Relaxed structures: Pnnm RuSb2(110) on F-43m AlSb(110)

2 cells of RuSb2(110) on 2 of AlSb(110), with [001] along [001]; the film is strained by −2.7% and −3.7% in the plane and +1.4% along its normal. The learned potential PET-MAD placed the film on the substrate, for up to three pairs of terminations. DFT then relaxed up to 6 Å on each side of the interface, with the rest of the substrate held and the rest of the film rigid, and the same atoms of each slab alone.

The interface (22 Al, 20 Ru and 62 Sb atoms), relaxed in r2SCAN+rVV10:
104
Lattice="0 6.1652 0 -8.7189 0 0 0 0 60.48" pbc="T T F"
Sb -6.543 1.735 7.454
Sb -2.184 1.735 7.454
Al -4.366 0.486 8.264
Al -0.007 0.486 8.264
Al -6.537 3.056 9.782
Al -2.177 3.056 9.782
Sb -8.717 4.606 9.921
Sb -4.357 4.606 9.921
Sb -6.538 1.57 12.035
Sb -2.178 1.57 12.035
Al -4.36 0.02 12.08
Al -0.001 0.02 12.08
Al -6.539 3.083 14.237
Al -2.18 3.083 14.237
Sb -4.359 4.624 14.237
Sb 0 4.624 14.237
Al -4.359 0 16.417
Al 0 0 16.417
Sb -6.539 1.541 16.417
Sb -2.18 1.541 16.417
Al -6.539 3.083 18.597
Al -2.18 3.083 18.597
Sb -4.359 4.624 18.597
Sb 0 4.624 18.597
Al -4.359 0 20.776
Al 0 0 20.776
Sb -6.539 1.541 20.776
Sb -2.18 1.541 20.776
Al -6.539 3.083 22.956
Al -2.18 3.083 22.956
Sb -4.359 4.624 22.956
Sb 0 4.624 22.956
Al -0.01 0.053 25.079
Sb -6.48 1.514 25.092
Sb -2.197 1.553 25.163
Al -4.304 6.109 25.188
Al -6.488 3.239 27.126
Sb -0.069 4.522 27.113
Al -2.165 2.938 27.463
Sb -4.247 4.638 27.46
Sb -6.472 1.405 28.975
Al -0.014 6.115 29.163
Al -4.236 0.14 29.633
Sb -2.013 1.663 29.851
Sb -7.825 2.125 31.319
Sb -0.155 5.092 31.682
Sb -4.803 0.319 32.303
Sb -4.802 3.508 32.55
Ru -7.294 0.482 33.273
Ru -2.937 1.944 33.346
Ru -7.247 3.599 33.366
Ru -2.805 5.036 33.397
Sb -0.975 0.47 34.22
Sb -0.978 3.457 34.22
Sb -6.694 2 35.371
Sb -6.674 5.13 35.399
Sb -3.893 1.979 35.75
Sb -3.875 5.075 35.752
Sb -0.882 0.45 37.026
Sb -0.882 3.533 37.026
Ru -7.675 1.995 37.85
Ru -7.675 5.077 37.85
Ru -3.316 0.454 37.852
Ru -3.316 3.536 37.852
Sb -5.751 0.461 38.675
Sb -5.751 3.544 38.675
Sb -2.782 1.983 39.934
Sb -2.782 5.066 39.934
Sb -8.711 2.01 40.284
Sb -8.711 5.093 40.284
Sb -5.747 0.45 41.541
Sb -5.747 3.533 41.541
Ru -8.181 0.454 42.368
Ru -3.821 1.995 42.366
Ru -8.181 3.536 42.368
Ru -3.821 5.077 42.366
Sb -1.897 0.461 43.191
Sb -1.897 3.544 43.191
Sb -7.647 1.983 44.45
Sb -7.647 5.066 44.45
Sb -4.857 2.01 44.8
Sb -4.857 5.093 44.8
Sb -1.894 0.45 46.057
Sb -1.894 3.533 46.057
Ru -4.328 0.454 46.883
Ru -8.687 1.995 46.882
Ru -4.328 3.536 46.883
Ru -8.687 5.077 46.882
Sb -6.762 0.461 47.707
Sb -6.762 3.544 47.707
Sb -3.75 1.997 48.992
Sb -3.75 5.08 48.992
Sb -0.951 1.998 49.381
Sb -0.951 5.081 49.381
Sb -6.673 0.458 50.485
Sb -6.673 3.541 50.485
Ru -4.812 1.999 51.401
Ru -4.812 5.081 51.401
Ru -0.362 0.455 51.463
Ru -0.362 3.538 51.463
Sb -2.848 0.46 52.223
Sb -2.848 3.543 52.223
Sb -7.532 1.998 53.105
Sb -7.532 5.081 53.105

The strained slab of Pnnm RuSb2(110) alone (20 Ru and 40 Sb atoms), relaxed in r2SCAN+rVV10:
60
Lattice="0 6.1652 0 -8.7189 0 0 0 0 34.56" pbc="T T F"
Sb -0.094 1.957 6.597
Sb -0.095 5.04 6.597
Sb -4.721 0.416 7.384
Sb -4.721 3.499 7.384
Ru -7.212 0.416 8.178
Ru -2.754 1.957 8.238
Ru -7.212 3.499 8.178
Ru -2.754 5.04 8.238
Sb -0.908 0.416 9.17
Sb -0.908 3.499 9.17
Sb -6.631 1.957 10.27
Sb -6.631 5.04 10.27
Sb -3.821 1.957 10.656
Sb -3.821 5.04 10.656
Sb -0.818 0.414 11.942
Sb -0.818 3.497 11.942
Ru -3.252 0.417 12.768
Ru -7.611 1.958 12.766
Ru -3.252 3.5 12.768
Ru -7.611 5.041 12.766
Sb -5.687 0.425 13.591
Sb -5.687 3.508 13.591
Sb -2.718 1.947 14.851
Sb -2.718 5.029 14.851
Sb -8.647 1.974 15.2
Sb -8.647 5.056 15.2
Sb -5.683 0.414 16.458
Sb -5.683 3.497 16.458
Ru -8.117 0.417 17.284
Ru -3.757 1.958 17.282
Ru -8.117 3.5 17.284
Ru -3.757 5.041 17.282
Sb -1.833 0.425 18.107
Sb -1.833 3.508 18.107
Sb -7.583 1.947 19.366
Sb -7.583 5.029 19.366
Sb -4.793 1.974 19.716
Sb -4.793 5.056 19.716
Sb -1.829 0.414 20.974
Sb -1.829 3.497 20.974
Ru -4.263 0.417 21.8
Ru -8.622 1.958 21.798
Ru -4.263 3.5 21.8
Ru -8.622 5.041 21.798
Sb -6.698 0.425 22.623
Sb -6.698 3.508 22.623
Sb -3.686 1.961 23.908
Sb -3.686 5.044 23.908
Sb -0.886 1.962 24.297
Sb -0.886 5.045 24.297
Sb -6.609 0.422 25.401
Sb -6.609 3.504 25.401
Ru -4.747 1.962 26.318
Ru -4.747 5.045 26.318
Ru -0.297 0.419 26.379
Ru -0.297 3.502 26.379
Sb -2.784 0.424 27.139
Sb -2.784 3.506 27.139
Sb -7.467 1.962 28.021
Sb -7.467 5.044 28.021
